Relaxed structures from a DFT study of Cl substituting for Si at the coincidence interface of Si-terminated CoSi2(111) with bcc Ta(110)

They can include metastable forms and reference structures, such as a clean host or a free molecule. Learned potentials proposed many of the starting structures, and made any amorphous part.

A periodic cell (ClCo40Si79Ta64), relaxed in r2SCAN with the first 46 atoms held:
184
Lattice="-7.5171 6.51 0 -11.2757 -6.51 0 -0.9638 0.3663 21.6601" pbc="T T T"
Co -14.222 -3.535 0.444
Co -8.584 -0.28 0.444
Si -12.315 -4.67 0.644
Si -6.677 -1.415 0.644
Si -8.768 -4.629 0.677
Si -3.13 -1.374 0.677
Si -12.531 1.862 0.696
Si -6.893 5.117 0.696
Si -10.67 -1.389 0.8
Si -14.338 -1.29 0.833
Si -5.032 1.866 0.8
Si -8.7 1.965 0.833
Ta -9.664 -2.753 18.799
Ta -4.026 0.502 18.799
Ta -12.078 1.443 18.819
Ta -6.44 4.698 18.819
Ta -12.563 -4.245 18.931
Ta -6.924 -0.99 18.931
Ta -17.401 0.978 18.903
Ta -14.606 2.638 18.903
Ta -11.763 4.233 18.903
Ta -8.968 5.893 18.903
Ta -15.198 -3.142 18.991
Ta -12.2 -1.425 18.959
Ta -14.822 -0.315 18.952
Ta -9.559 0.113 18.991
Ta -6.562 1.83 18.959
Ta -9.183 2.94 18.952
Si -11.538 -5.493 20.914
Si -13.61 -2.161 20.919
Si -5.9 -2.238 20.914
Si -7.972 1.094 20.919
Si -15.421 1.192 20.938
Si -9.783 4.447 20.938
Si -9.727 -1.806 21.067
Si -11.273 0.977 21.098
Si -4.089 1.449 21.067
Si -5.635 4.232 21.098
Co -11.519 -3.186 21.329
Co -5.881 0.069 21.329
Co -7.893 -3.146 21.434
Co -13.409 0.112 21.387
Co -2.255 0.109 21.434
Co -7.771 3.367 21.387
Co -17.198 -0.037 21.517
Co -11.56 3.218 21.517
Si -10.667 -3.502 2.181
Si -6.944 -3.504 2.167
Si -16.314 -0.27 2.222
Si -12.567 -0.232 2.228
Si -5.03 -0.239 2.184
Si -1.307 -0.247 2.173
Si -10.696 2.999 2.219
Si -6.932 3.02 2.232
Si -14.568 -3.44 2.572
Si -8.944 -0.193 2.566
Co -8.822 -4.592 2.943
Co -12.608 -4.533 2.886
Co -6.971 -1.277 2.861
Co -3.193 -1.324 2.959
Co -12.603 1.935 2.966
Co -6.958 5.185 2.952
Co -10.78 -1.368 3.061
Co -14.445 -1.271 3.118
Co -5.124 1.902 3.061
Co -8.835 1.991 3.087
Si -10.722 -5.669 3.709
Si -5.095 -2.402 3.72
Si -8.82 -2.432 3.754
Si -3.192 0.826 3.784
Si -14.464 0.883 3.825
Si -10.76 0.874 3.839
Si -6.971 0.857 3.836
Si -8.83 4.144 3.8
Si -5.113 4.138 3.847
Si -12.603 -2.403 3.913
Si -12.609 -4.589 5.239
Si -8.81 -4.617 5.247
Si -6.959 -1.301 5.217
Si -10.738 -1.315 5.345
Si -3.201 -1.327 5.286
Si -12.61 1.907 5.294
Si -5.106 1.944 5.345
Si -6.961 5.164 5.275
Si -14.466 -1.305 5.4
Si -8.858 1.941 5.364
Co -10.749 -5.704 5.993
Co -8.787 -2.379 6.032
Co -5.124 -2.431 6.02
Co -10.735 0.83 6.137
Co -6.994 0.835 6.116
Co -3.184 0.881 6.096
Co -8.822 4.115 6.112
Co -14.475 0.855 6.156
Co -5.091 4.125 6.151
Co -12.591 -2.453 6.265
Si -10.62 -3.539 6.553
Si -5.085 -0.247 6.708
Si -10.743 3.026 6.786
Si -14.533 -3.454 6.924
Si -7.023 -3.506 6.858
Si -16.396 -0.197 6.889
Si -8.851 -0.228 6.915
Si -1.344 -0.245 6.868
Si -6.932 2.983 6.898
Si -12.607 -0.216 6.951
Si -10.844 -5.683 8.276
Si -5.314 -2.562 8.278
Si -8.875 -2.359 8.303
Si -3.184 1.046 8.337
Si -8.679 4.042 8.33
Si -6.98 0.796 8.372
Si -14.522 0.922 8.421
Si -10.729 0.856 8.409
Si -5.124 4.173 8.414
Si -12.873 -2.28 8.494
Co -10.991 -3.429 8.68
Co -5.048 -0.372 8.921
Co -10.747 3.072 9.049
Co -1.389 -0.252 9.305
Co -16.478 -0.058 9.26
Co -6.868 2.935 9.333
Co -7.137 -3.513 9.436
Co -12.593 -0.184 9.363
Co -8.871 -0.217 9.386
Co -14.641 -3.377 9.475
Cl -3.259 -1.323 9.634
Si -9.287 -4.331 9.699
Si -10.738 -1.523 9.706
Si -5.055 1.613 9.799
Si -8.919 2.068 9.813
Si -12.55 -4.475 9.862
Si -6.833 -1.239 9.911
Si -14.607 -1.08 9.871
Si -12.548 2.014 9.862
Si -6.927 5.149 9.859
Ta -10.985 -3.439 11.784
Ta -8.376 -1.901 11.814
Ta -18.854 0.233 11.81
Ta -13.608 -2.311 11.866
Ta -16.272 -1.068 11.879
Ta -5.388 -0.183 11.893
Ta -13.444 0.56 11.863
Ta -7.97 0.916 11.865
Ta -2.686 1.413 11.876
Ta -10.647 2.265 11.859
Ta -13.303 3.476 11.896
Ta -7.856 3.802 11.881
Ta -10.866 -0.523 11.956
Ta -15.984 1.73 11.972
Ta -5.255 2.684 12.003
Ta -10.392 5.059 11.957
Ta -12.489 -4.288 14.197
Ta -9.692 -2.667 14.215
Ta -12.272 -1.445 14.237
Ta -6.888 -1.045 14.223
Ta -14.854 -0.245 14.249
Ta -4.035 0.591 14.243
Ta -17.443 0.976 14.216
Ta -12.036 1.396 14.236
Ta -9.229 3.032 14.237
Ta -11.815 4.243 14.246
Ta -6.403 4.637 14.235
Ta -8.961 5.888 14.225
Ta -15.062 -3.075 14.27
Ta -9.439 0.186 14.256
Ta -6.646 1.796 14.26
Ta -14.623 2.622 14.251
Ta -11.116 -3.493 16.526
Ta -8.27 -1.862 16.549
Ta -5.478 -0.241 16.541
Ta -18.835 0.174 16.531
Ta -2.621 1.402 16.549
Ta -16.026 1.799 16.541
Ta -13.204 3.431 16.544
Ta -7.815 3.817 16.545
Ta -10.384 5.065 16.545
Ta -13.682 -2.268 16.594
Ta -16.255 -1.048 16.563
Ta -10.864 -0.642 16.564
Ta -13.455 0.563 16.553
Ta -8.045 0.977 16.593
Ta -10.618 2.217 16.558
Ta -5.225 2.609 16.575

A periodic cell (ClCo40Si79Ta64), relaxed in r2SCAN with the first 46 atoms held:
184
Lattice="-7.5171 6.51 0 -11.2757 -6.51 0 -0.9638 0.3663 21.6601" pbc="T T T"
Co -14.222 -3.535 0.444
Co -8.584 -0.28 0.444
Si -12.315 -4.67 0.644
Si -6.677 -1.415 0.644
Si -8.768 -4.629 0.677
Si -3.13 -1.374 0.677
Si -12.531 1.862 0.696
Si -6.893 5.117 0.696
Si -10.67 -1.389 0.8
Si -14.338 -1.29 0.833
Si -5.032 1.866 0.8
Si -8.7 1.965 0.833
Ta -9.664 -2.753 18.799
Ta -4.026 0.502 18.799
Ta -12.078 1.443 18.819
Ta -6.44 4.698 18.819
Ta -12.563 -4.245 18.931
Ta -6.924 -0.99 18.931
Ta -17.401 0.978 18.903
Ta -14.606 2.638 18.903
Ta -11.763 4.233 18.903
Ta -8.968 5.893 18.903
Ta -15.198 -3.142 18.991
Ta -12.2 -1.425 18.959
Ta -14.822 -0.315 18.952
Ta -9.559 0.113 18.991
Ta -6.562 1.83 18.959
Ta -9.183 2.94 18.952
Si -11.538 -5.493 20.914
Si -13.61 -2.161 20.919
Si -5.9 -2.238 20.914
Si -7.972 1.094 20.919
Si -15.421 1.192 20.938
Si -9.783 4.447 20.938
Si -9.727 -1.806 21.067
Si -11.273 0.977 21.098
Si -4.089 1.449 21.067
Si -5.635 4.232 21.098
Co -11.519 -3.186 21.329
Co -5.881 0.069 21.329
Co -7.893 -3.146 21.434
Co -13.409 0.112 21.387
Co -2.255 0.109 21.434
Co -7.771 3.367 21.387
Co -17.198 -0.037 21.517
Co -11.56 3.218 21.517
Si -10.675 -3.483 2.182
Si -6.951 -3.487 2.17
Si -16.327 -0.251 2.221
Si -12.578 -0.217 2.229
Si -5.038 -0.228 2.18
Si -1.318 -0.233 2.167
Si -10.694 3.003 2.222
Si -6.942 3.032 2.231
Si -14.586 -3.421 2.568
Si -8.957 -0.172 2.569
Co -8.833 -4.569 2.944
Co -12.618 -4.51 2.869
Co -6.981 -1.252 2.868
Co -3.201 -1.313 2.942
Co -12.611 1.948 2.961
Co -6.975 5.2 2.952
Co -10.79 -1.341 3.069
Co -14.462 -1.248 3.115
Co -5.145 1.915 3.066
Co -8.832 1.998 3.113
Si -10.732 -5.647 3.705
Si -5.098 -2.391 3.721
Si -8.831 -2.409 3.755
Si -3.195 0.842 3.759
Si -14.473 0.909 3.829
Si -8.843 4.16 3.806
Si -5.13 4.161 3.834
Si -12.622 -2.379 3.899
Si -10.775 0.903 3.857
Si -6.981 0.879 3.888
Si -12.61 -4.553 5.213
Si -6.971 -1.294 5.219
Si -8.82 -4.562 5.251
Si -10.781 -1.269 5.348
Si -3.2 -1.318 5.252
Si -12.631 1.954 5.295
Si -5.113 1.988 5.346
Si -6.994 5.192 5.271
Si -14.479 -1.261 5.397
Si -8.868 1.979 5.392
Co -10.759 -5.67 5.992
Co -5.123 -2.4 6.016
Co -8.813 -2.334 6.037
Co -3.169 0.906 6.051
Co -8.87 4.146 6.124
Co -5.106 4.171 6.127
Co -6.973 0.845 6.229
Co -14.493 0.914 6.162
Co -10.765 0.897 6.167
Co -12.622 -2.425 6.253
Si -10.644 -3.501 6.552
Si -5.025 -0.248 6.603
Si -14.564 -3.456 6.925
Si -7.006 -3.426 6.897
Si -12.644 -0.182 6.948
Si -8.943 -0.211 6.879
Si -1.338 -0.222 6.852
Si -16.407 -0.126 6.869
Si -10.781 3.096 6.896
Si -6.994 3.075 6.871
Si -10.872 -5.654 8.289
Si -8.944 -2.283 8.311
Si -5.246 -2.295 8.3
Si -3.104 0.892 8.274
Si -16.435 -2.15 8.351
Si -7.415 0.9 8.406
Si -14.567 1.002 8.43
Si -10.832 0.966 8.441
Si -8.918 4.201 8.386
Si -12.923 -2.266 8.473
Co -11.025 -3.42 8.679
Co -5.33 -0.016 8.759
Co -7.035 3.077 9.178
Co -12.663 -0.164 9.339
Co -16.493 0.016 9.28
Co -10.866 3.268 9.272
Co -14.688 -3.387 9.403
Co -7.128 -3.363 9.372
Co -1.438 -0.231 9.413
Co -9.089 -0.15 9.48
Si -9.271 -4.26 9.689
Si -10.859 -1.541 9.731
Si -3.616 -1.001 9.717
Cl -5.215 1.92 9.692
Si -12.654 2.018 9.834
Si -6.949 5.199 9.848
Si -12.589 -4.435 9.87
Si -14.646 -1.066 9.881
Si -6.941 -1.096 9.894
Si -8.983 2.177 9.877
Ta -10.985 -3.465 11.799
Ta -13.607 -2.363 11.847
Ta -8.352 -1.946 11.818
Ta -5.34 -0.24 11.842
Ta -18.831 0.203 11.824
Ta -13.238 3.492 11.842
Ta -16.271 -1.12 11.897
Ta -13.44 0.532 11.88
Ta -8.015 0.853 11.885
Ta -2.626 1.317 11.889
Ta -15.965 1.717 11.946
Ta -10.661 2.191 11.869
Ta -5.227 2.594 11.933
Ta -7.796 3.749 11.882
Ta -10.877 -0.595 11.995
Ta -10.318 4.966 11.972
Ta -12.478 -4.326 14.204
Ta -15.059 -3.108 14.246
Ta -9.676 -2.698 14.219
Ta -12.275 -1.484 14.243
Ta -6.858 -1.077 14.201
Ta -14.85 -0.269 14.245
Ta -4.029 0.556 14.231
Ta -17.428 0.949 14.214
Ta -12.032 1.366 14.244
Ta -6.631 1.766 14.243
Ta -14.604 2.603 14.231
Ta -9.212 2.986 14.248
Ta -11.794 4.211 14.231
Ta -6.383 4.603 14.234
Ta -8.945 5.856 14.24
Ta -9.433 0.15 14.269
Ta -11.11 -3.509 16.528
Ta -8.262 -1.875 16.546
Ta -5.47 -0.255 16.532
Ta -18.829 0.162 16.54
Ta -2.617 1.382 16.546
Ta -16.019 1.788 16.537
Ta -13.198 3.418 16.535
Ta -7.808 3.8 16.548
Ta -10.377 5.044 16.546
Ta -13.679 -2.287 16.59
Ta -16.245 -1.061 16.559
Ta -10.86 -0.66 16.569
Ta -13.451 0.548 16.551
Ta -8.039 0.968 16.592
Ta -10.612 2.198 16.566
Ta -5.216 2.593 16.567

A periodic cell (ClCo40Si79Ta64), relaxed in r2SCAN with the first 46 atoms held:
184
Lattice="-7.5171 6.51 0 -11.2757 -6.51 0 -0.9638 0.3663 21.6601" pbc="T T T"
Co -14.222 -3.535 0.444
Co -8.584 -0.28 0.444
Si -12.315 -4.67 0.644
Si -6.677 -1.415 0.644
Si -8.768 -4.629 0.677
Si -3.13 -1.374 0.677
Si -12.531 1.862 0.696
Si -6.893 5.117 0.696
Si -10.67 -1.389 0.8
Si -14.338 -1.29 0.833
Si -5.032 1.866 0.8
Si -8.7 1.965 0.833
Ta -9.664 -2.753 18.799
Ta -4.026 0.502 18.799
Ta -12.078 1.443 18.819
Ta -6.44 4.698 18.819
Ta -12.563 -4.245 18.931
Ta -6.924 -0.99 18.931
Ta -17.401 0.978 18.903
Ta -14.606 2.638 18.903
Ta -11.763 4.233 18.903
Ta -8.968 5.893 18.903
Ta -15.198 -3.142 18.991
Ta -12.2 -1.425 18.959
Ta -14.822 -0.315 18.952
Ta -9.559 0.113 18.991
Ta -6.562 1.83 18.959
Ta -9.183 2.94 18.952
Si -11.538 -5.493 20.914
Si -13.61 -2.161 20.919
Si -5.9 -2.238 20.914
Si -7.972 1.094 20.919
Si -15.421 1.192 20.938
Si -9.783 4.447 20.938
Si -9.727 -1.806 21.067
Si -11.273 0.977 21.098
Si -4.089 1.449 21.067
Si -5.635 4.232 21.098
Co -11.519 -3.186 21.329
Co -5.881 0.069 21.329
Co -7.893 -3.146 21.434
Co -13.409 0.112 21.387
Co -2.255 0.109 21.434
Co -7.771 3.367 21.387
Co -17.198 -0.037 21.517
Co -11.56 3.218 21.517
Si -10.673 -3.485 2.182
Si -6.953 -3.491 2.172
Si -16.33 -0.254 2.222
Si -12.577 -0.225 2.228
Si -5.04 -0.237 2.175
Si -1.321 -0.236 2.167
Si -10.696 2.993 2.224
Si -6.947 3.028 2.228
Si -14.598 -3.433 2.565
Si -8.957 -0.175 2.57
Co -8.833 -4.572 2.947
Co -12.623 -4.508 2.858
Co -6.983 -1.256 2.872
Co -3.201 -1.324 2.939
Co -6.98 5.196 2.948
Co -12.616 1.935 2.964
Co -14.464 -1.259 3.11
Co -10.787 -1.346 3.069
Co -5.159 1.898 3.056
Co -8.832 1.992 3.122
Si -10.74 -5.653 3.695
Si -5.102 -2.402 3.711
Si -3.197 0.836 3.743
Si -8.835 -2.414 3.768
Si -14.48 0.893 3.832
Si -5.138 4.149 3.821
Si -8.844 4.153 3.813
Si -12.619 -2.381 3.896
Si -10.775 0.896 3.866
Si -6.99 0.873 3.913
Si -12.616 -4.558 5.205
Si -6.98 -1.299 5.222
Si -3.196 -1.329 5.246
Si -8.827 -4.582 5.256
Si -12.65 1.921 5.3
Si -5.134 1.967 5.328
Si -7 5.177 5.276
Si -14.489 -1.284 5.389
Si -10.76 -1.267 5.355
Si -8.865 1.966 5.41
Co -10.775 -5.685 5.974
Co -5.136 -2.429 5.997
Co -3.181 0.91 6.019
Co -8.81 -2.338 6.058
Co -8.874 4.142 6.134
Co -5.109 4.122 6.096
Co -12.602 -2.421 6.242
Co -14.522 0.872 6.175
Co -10.765 0.894 6.176
Co -6.98 0.837 6.28
Si -10.644 -3.529 6.538
Si -5.006 -0.259 6.542
Si -14.529 -3.471 6.876
Si -7.023 -3.47 6.89
Si -16.452 -0.196 6.883
Si -8.927 -0.193 6.948
Si -1.388 -0.203 6.885
Si -10.783 3.09 6.905
Si -7.014 3.093 6.935
Si -12.647 -0.191 6.954
Si -10.921 -5.665 8.284
Si -5.28 -2.386 8.285
Si -8.922 -2.289 8.332
Si -3.319 0.96 8.286
Si -5.086 4.12 8.293
Si -14.608 0.948 8.439
Si -10.838 0.952 8.448
Si -8.975 4.263 8.413
Si -12.908 -2.271 8.46
Si -7.303 1.029 8.494
Co -10.992 -3.389 8.66
Co -5.416 -0.126 8.657
Co -16.509 -0.08 9.231
Co -1.604 -0.124 9.329
Co -7.013 3.13 9.315
Co -10.911 3.227 9.269
Co -14.659 -3.407 9.436
Co -7.167 -3.438 9.393
Co -12.671 -0.182 9.355
Co -9.051 -0.091 9.478
Si -9.298 -4.335 9.676
Si -10.828 -1.513 9.718
Si -3.692 -1.03 9.666
Si -5.194 1.747 9.719
Si -12.569 -4.417 9.828
Si -12.675 1.99 9.834
Si -6.963 -1.153 9.857
Si -14.645 -1.109 9.871
Si -9.01 2.237 9.877
Cl -6.523 5.002 10.392
Ta -10.988 -3.469 11.782
Ta -13.588 -2.352 11.841
Ta -8.345 -1.903 11.824
Ta -5.351 -0.183 11.792
Ta -18.911 0.234 11.766
Ta -2.694 1.346 11.805
Ta -13.232 3.505 11.818
Ta -13.435 0.548 11.892
Ta -7.993 0.896 11.851
Ta -10.674 2.184 11.864
Ta -10.315 4.986 11.908
Ta -16.132 -1.02 12.033
Ta -10.874 -0.588 11.993
Ta -15.968 1.766 11.955
Ta -5.187 2.662 11.999
Ta -7.859 3.713 11.961
Ta -12.491 -4.321 14.178
Ta -9.677 -2.689 14.215
Ta -6.852 -1.055 14.196
Ta -4.031 0.563 14.214
Ta -17.45 0.96 14.195
Ta -12.028 1.382 14.242
Ta -6.632 1.776 14.246
Ta -14.596 2.635 14.236
Ta -11.794 4.233 14.201
Ta -8.965 5.864 14.211
Ta -15.045 -3.097 14.273
Ta -12.264 -1.48 14.25
Ta -14.816 -0.229 14.309
Ta -9.428 0.157 14.263
Ta -9.228 2.987 14.26
Ta -6.391 4.617 14.282
Ta -11.108 -3.508 16.523
Ta -8.258 -1.869 16.547
Ta -5.471 -0.249 16.527
Ta -18.834 0.165 16.527
Ta -2.618 1.384 16.536
Ta -16.028 1.8 16.537
Ta -13.198 3.434 16.534
Ta -10.382 5.059 16.532
Ta -13.674 -2.287 16.596
Ta -16.249 -1.052 16.58
Ta -10.854 -0.66 16.57
Ta -13.444 0.563 16.563
Ta -8.038 0.969 16.592
Ta -10.614 2.206 16.566
Ta -5.219 2.597 16.575
Ta -7.817 3.803 16.561

A periodic cell (ClCo40Si79Ta64), relaxed in r2SCAN with the first 46 atoms held:
184
Lattice="-7.5171 6.51 0 -11.2757 -6.51 0 -0.9638 0.3663 21.6601" pbc="T T T"
Co -14.222 -3.535 0.444
Co -8.584 -0.28 0.444
Si -12.315 -4.67 0.644
Si -6.677 -1.415 0.644
Si -8.768 -4.629 0.677
Si -3.13 -1.374 0.677
Si -12.531 1.862 0.696
Si -6.893 5.117 0.696
Si -10.67 -1.389 0.8
Si -14.338 -1.29 0.833
Si -5.032 1.866 0.8
Si -8.7 1.965 0.833
Ta -9.664 -2.753 18.799
Ta -4.026 0.502 18.799
Ta -12.078 1.443 18.819
Ta -6.44 4.698 18.819
Ta -12.563 -4.245 18.931
Ta -6.924 -0.99 18.931
Ta -17.401 0.978 18.903
Ta -14.606 2.638 18.903
Ta -11.763 4.233 18.903
Ta -8.968 5.893 18.903
Ta -15.198 -3.142 18.991
Ta -12.2 -1.425 18.959
Ta -14.822 -0.315 18.952
Ta -9.559 0.113 18.991
Ta -6.562 1.83 18.959
Ta -9.183 2.94 18.952
Si -11.538 -5.493 20.914
Si -13.61 -2.161 20.919
Si -5.9 -2.238 20.914
Si -7.972 1.094 20.919
Si -15.421 1.192 20.938
Si -9.783 4.447 20.938
Si -9.727 -1.806 21.067
Si -11.273 0.977 21.098
Si -4.089 1.449 21.067
Si -5.635 4.232 21.098
Co -11.519 -3.186 21.329
Co -5.881 0.069 21.329
Co -7.893 -3.146 21.434
Co -13.409 0.112 21.387
Co -2.255 0.109 21.434
Co -7.771 3.367 21.387
Co -17.198 -0.037 21.517
Co -11.56 3.218 21.517
Si -10.665 -3.499 2.179
Si -6.942 -3.503 2.17
Si -16.318 -0.269 2.221
Si -12.573 -0.24 2.233
Si -5.032 -0.241 2.178
Si -1.309 -0.246 2.166
Si -10.685 2.982 2.224
Si -6.935 3.018 2.23
Si -14.59 -3.447 2.57
Si -8.944 -0.204 2.572
Co -8.821 -4.59 2.941
Co -12.611 -4.524 2.865
Co -6.965 -1.274 2.875
Co -3.192 -1.33 2.936
Co -12.603 1.923 2.96
Co -6.961 5.186 2.95
Co -10.781 -1.367 3.069
Co -14.462 -1.28 3.125
Co -5.148 1.895 3.069
Co -8.818 1.969 3.114
Si -10.723 -5.666 3.7
Si -5.083 -2.42 3.718
Si -8.818 -2.436 3.757
Si -3.189 0.827 3.752
Si -14.465 0.878 3.825
Si -8.829 4.137 3.785
Si -12.614 -2.399 3.906
Si -6.974 0.849 3.913
Si -10.761 0.874 3.855
Si -5.128 4.133 3.866
Si -12.6 -4.578 5.203
Si -8.803 -4.617 5.25
Si -6.95 -1.342 5.223
Si -3.183 -1.348 5.234
Si -12.618 1.891 5.292
Si -6.984 5.165 5.271
Si -14.495 -1.323 5.416
Si -10.744 -1.308 5.353
Si -8.84 1.925 5.402
Si -5.125 1.959 5.354
Co -10.746 -5.701 5.985
Co -5.094 -2.468 6.019
Co -8.78 -2.387 6.034
Co -3.167 0.903 6.034
Co -8.852 4.122 6.084
Co -14.482 0.848 6.157
Co -10.742 0.845 6.158
Co -5.141 4.11 6.189
Co -12.603 -2.465 6.257
Co -6.956 0.781 6.267
Si -10.618 -3.534 6.534
Si -4.982 -0.287 6.536
Si -1.367 -0.201 6.822
Si -14.564 -3.479 6.933
Si -6.99 -3.501 6.891
Si -8.904 -0.254 6.947
Si -16.409 -0.203 6.898
Si -10.739 3.024 6.898
Si -12.616 -0.225 6.956
Si -7.028 3.011 6.956
Si -10.883 -5.695 8.273
Si -8.903 -2.371 8.302
Si -5.218 -2.446 8.299
Si -3.292 0.934 8.307
Si -8.939 4.296 8.272
Si -14.564 0.91 8.419
Si -12.925 -2.319 8.474
Si -10.762 0.865 8.455
Si -7.325 0.941 8.515
Si -5.214 4.157 8.46
Co -11.017 -3.461 8.652
Co -5.363 -0.182 8.651
Co -12.67 -0.227 9.34
Co -16.513 -0.061 9.27
Co -7.07 3.079 9.332
Co -10.828 3.216 9.258
Co -7.112 -3.507 9.408
Co -14.699 -3.428 9.448
Co -9.011 -0.31 9.398
Co -1.516 -0.186 9.375
Si -9.29 -4.332 9.682
Si -10.836 -1.573 9.683
Si -3.653 -1.044 9.696
Si -5.237 1.705 9.716
Si -6.916 -1.22 9.835
Si -12.587 1.946 9.841
Si -12.593 -4.437 9.853
Si -14.661 -1.124 9.858
Si -7.023 5.25 9.854
Cl -9.016 2.783 10.429
Ta -8 0.899 11.726
Ta -10.992 -3.436 11.782
Ta -13.616 -2.346 11.839
Ta -8.345 -1.89 11.806
Ta -5.373 -0.198 11.789
Ta -18.878 0.274 11.83
Ta -2.714 1.343 11.823
Ta -13.263 3.49 11.816
Ta -16.284 -1.038 11.89
Ta -10.873 -0.554 11.919
Ta -13.483 0.536 11.856
Ta -15.992 1.752 11.963
Ta -10.761 2.193 11.967
Ta -5.216 2.673 11.977
Ta -7.695 3.928 12.049
Ta -10.333 5.044 11.974
Ta -12.498 -4.289 14.2
Ta -9.686 -2.662 14.211
Ta -12.273 -1.459 14.222
Ta -6.875 -1.04 14.171
Ta -14.853 -0.24 14.243
Ta -9.437 0.183 14.223
Ta -4.059 0.588 14.215
Ta -17.442 0.998 14.233
Ta -6.66 1.788 14.21
Ta -14.62 2.64 14.23
Ta -11.821 4.242 14.216
Ta -15.055 -3.086 14.26
Ta -12.064 1.379 14.253
Ta -9.237 3.022 14.292
Ta -6.359 4.663 14.311
Ta -8.97 5.894 14.254
Ta -11.114 -3.488 16.529
Ta -8.267 -1.85 16.535
Ta -5.485 -0.24 16.519
Ta -18.842 0.186 16.544
Ta -2.63 1.397 16.546
Ta -16.022 1.814 16.542
Ta -13.207 3.436 16.534
Ta -10.396 5.063 16.545
Ta -13.678 -2.28 16.588
Ta -16.244 -1.041 16.576
Ta -10.859 -0.648 16.559
Ta -13.454 0.557 16.552
Ta -8.049 0.983 16.58
Ta -10.625 2.207 16.571
Ta -5.228 2.598 16.564
Ta -7.818 3.817 16.57
